Relaxed structures from a DFT study of Ti substituting for Ni at the Σ5 (310)[001] symmetric tilt grain boundary in CsCl-type NiAl

They can include metastable forms and reference structures, such as a clean host or a free molecule. Learned potentials proposed many of the starting structures, and made any amorphous part.

A bicrystal and its third vector (Al84Ni83Ti, net moment 0.9 μB), relaxed in r2SCAN:
168
Lattice="8.5913 0 0 0 9.056 0.0001 0.0001 0.0002 26.2505" pbc="T T T"
Ni 0.002 1.002 0.001
Ni 2.868 1.006 0.001
Ni 5.727 1.006 0.001
Al 1.433 5.388 0.001
Al 4.297 5.387 0.001
Al 7.161 5.388 0.001
Ni 0.002 7.184 1.182
Ni 2.865 7.184 1.183
Ni 5.729 7.184 1.183
Al 1.434 2.702 1.272
Al 4.297 2.704 1.272
Al 7.161 2.702 1.272
Al 1.434 9.044 1.852
Al 4.297 9.045 1.852
Al 7.161 9.044 1.852
Ni 0.002 4.562 2.001
Ni 2.865 4.564 2.005
Ni 5.73 4.564 2.005
Al 1.433 6.327 2.919
Al 4.297 6.328 2.92
Al 7.162 6.327 2.919
Ni 0.002 1.756 2.959
Ni 2.866 1.758 2.96
Ni 5.729 1.758 2.96
Ni 0.002 8.159 3.739
Ni 2.863 8.161 3.74
Ni 5.731 8.161 3.74
Al 1.432 3.612 3.846
Al 4.297 3.613 3.845
Al 7.163 3.612 3.846
Al 1.43 0.88 4.728
Al 4.297 0.882 4.727
Al 7.165 0.88 4.728
Ni 0.002 5.42 4.732
Ni 2.862 5.423 4.739
Ni 5.733 5.423 4.739
Al 1.429 7.248 5.599
Al 4.297 7.248 5.591
Al 7.166 7.248 5.599
Ni 0.002 2.69 5.669
Ni 2.862 2.692 5.662
Ni 5.733 2.692 5.662
Al 1.43 4.515 6.55
Al 4.298 4.509 6.544
Al 7.165 4.515 6.55
Ni 0.002 9.048 6.526
Ni 2.861 9.044 6.513
Ni 5.734 9.044 6.513
Ni 0.002 6.344 7.434
Ni 2.868 6.333 7.406
Ni 5.727 6.333 7.406
Al 1.438 1.785 7.469
Al 4.298 1.793 7.453
Al 7.157 1.785 7.469
Al 1.436 8.156 8.331
Al 4.298 8.158 8.307
Al 7.16 8.156 8.331
Ni 0.002 3.599 8.372
Ni 2.865 3.599 8.364
Ni 5.73 3.599 8.364
Al 4.298 5.388 9.248
Ni 0.002 0.914 9.292
Ni 2.908 0.907 9.294
Ni 5.687 0.907 9.294
Al 1.435 5.417 9.251
Al 7.16 5.417 9.251
Ni 2.909 7.238 10.067
Ni 5.687 7.238 10.066
Ni 0.002 7.274 10.145
Al 1.441 2.707 10.183
Al 4.298 2.716 10.211
Al 7.154 2.707 10.183
Al 1.521 9.049 11.037
Al 7.074 9.049 11.037
Ni 0.002 4.47 11.107
Ni 2.845 4.472 11.13
Ni 5.75 4.472 11.13
Al 4.298 9.032 11.21
Al 4.298 6.344 11.843
Al 1.45 6.371 11.841
Al 7.145 6.371 11.84
Ni 0.002 1.776 11.914
Ni 2.856 1.817 11.939
Ni 5.74 1.817 11.939
Al 1.414 3.609 13.126
Al 4.297 3.634 13.126
Al 7.181 3.609 13.126
Ni 2.874 8.097 13.127
Ni 5.721 8.097 13.127
Ti 0.002 8.472 13.126
Ni 0.002 1.777 14.336
Ni 2.855 1.818 14.312
Ni 5.739 1.818 14.312
Al 4.297 6.345 14.409
Al 1.45 6.372 14.412
Al 7.145 6.371 14.412
Al 4.297 9.033 15.043
Ni 0.002 4.471 15.145
Ni 2.844 4.472 15.122
Ni 5.751 4.472 15.122
Al 1.521 9.05 15.215
Al 7.074 9.05 15.215
Al 4.297 2.716 16.041
Al 1.441 2.707 16.069
Al 7.154 2.707 16.069
Ni 0.002 7.274 16.107
Ni 2.908 7.239 16.185
Ni 5.687 7.239 16.185
Ni 0.002 0.914 16.959
Ni 2.908 0.908 16.958
Ni 5.687 0.908 16.958
Al 1.435 5.417 17.001
Al 4.297 5.388 17.004
Al 7.16 5.417 17.001
Ni 0.002 3.599 17.88
Ni 2.865 3.599 17.887
Ni 5.73 3.599 17.887
Al 1.435 8.156 17.921
Al 4.298 8.158 17.945
Al 7.159 8.156 17.921
Al 1.438 1.786 18.783
Al 4.297 1.793 18.799
Al 7.157 1.786 18.783
Ni 0.002 6.344 18.818
Ni 2.868 6.334 18.846
Ni 5.727 6.334 18.846
Al 1.43 4.515 19.702
Al 4.297 4.509 19.708
Al 7.165 4.515 19.702
Ni 0.002 9.049 19.726
Ni 2.861 9.045 19.739
Ni 5.734 9.045 19.739
Ni 0.002 2.691 20.583
Ni 2.862 2.693 20.59
Ni 5.733 2.693 20.59
Al 1.429 7.248 20.653
Al 4.298 7.249 20.661
Al 7.166 7.248 20.653
Al 1.43 0.881 21.524
Al 4.298 0.882 21.525
Al 7.165 0.881 21.524
Ni 0.002 5.42 21.52
Ni 2.862 5.423 21.513
Ni 5.733 5.423 21.513
Al 1.432 3.613 22.406
Al 4.297 3.614 22.406
Al 7.163 3.613 22.406
Ni 0.002 8.159 22.514
Ni 2.864 8.161 22.512
Ni 5.732 8.161 22.512
Ni 0.002 1.756 23.294
Ni 2.866 1.758 23.292
Ni 5.729 1.758 23.292
Al 1.433 6.328 23.333
Al 4.298 6.329 23.332
Al 7.162 6.328 23.333
Ni 2.865 4.564 24.246
Ni 5.73 4.564 24.246
Ni 0.002 4.563 24.251
Al 1.434 9.045 24.401
Al 4.298 9.046 24.4
Al 7.161 9.045 24.401
Al 1.434 2.702 24.979
Al 4.298 2.704 24.98
Al 7.161 2.702 24.979
Ni 0.002 7.185 25.07
Ni 2.866 7.184 25.069
Ni 5.73 7.184 25.069

A bicrystal and its third vector (Al28Ni27Ti), relaxed in r2SCAN:
56
Lattice="2.8638 0 -0.0001 0 9.056 -0.0007 -0.0006 -0.0021 26.4222" pbc="T T T"
Ni 0.001 1.001 0
Al 1.433 5.399 0.001
Ni 0.001 7.197 1.186
Al 1.433 2.703 1.27
Al 1.433 9.053 1.862
Ni 0.001 4.572 1.996
Al 1.433 6.334 2.922
Ni 0.001 1.767 2.962
Al 1.433 3.627 3.835
Ni 0.001 8.159 3.759
Al 1.433 0.887 4.726
Ni 0.001 5.424 4.738
Ni 0.001 2.711 5.638
Al 1.433 7.24 5.618
Ni 0.001 9.048 6.508
Al 1.433 4.522 6.557
Al 1.433 1.814 7.435
Ni 0.001 6.327 7.459
Al 1.433 8.16 8.328
Ni 0.001 3.615 8.381
Ni 0.001 0.968 9.238
Al 1.433 5.401 9.294
Ni 0.001 7.227 10.129
Al 1.433 2.734 10.221
Al 1.433 0.017 10.959
Ni 0.001 4.473 11.204
Al 1.433 6.387 11.908
Ni 0.001 1.786 11.989
Al 1.433 3.589 13.212
Ti 0.002 8.492 13.212
Ni 0 1.785 14.434
Al 1.432 6.386 14.515
Ni 0 4.472 15.22
Al 1.432 0.017 15.467
Al 1.432 2.733 16.203
Ni 0 7.226 16.293
Al 1.432 5.4 17.13
Ni 0 0.967 17.186
Ni 0 3.614 18.043
Al 1.432 8.158 18.095
Al 1.432 1.813 18.988
Ni 0 6.326 18.965
Al 1.432 4.521 19.867
Ni 0 9.046 19.913
Ni 0 2.71 20.785
Al 1.432 7.239 20.805
Al 1.432 0.886 21.697
Ni 0 5.423 21.687
Al 1.432 3.625 22.588
Ni 0 8.158 22.664
Ni 0 1.765 23.46
Al 1.432 6.333 23.502
Ni 0 4.571 24.429
Al 1.432 9.051 24.56
Al 1.432 2.701 25.153
Ni 0 7.196 25.239
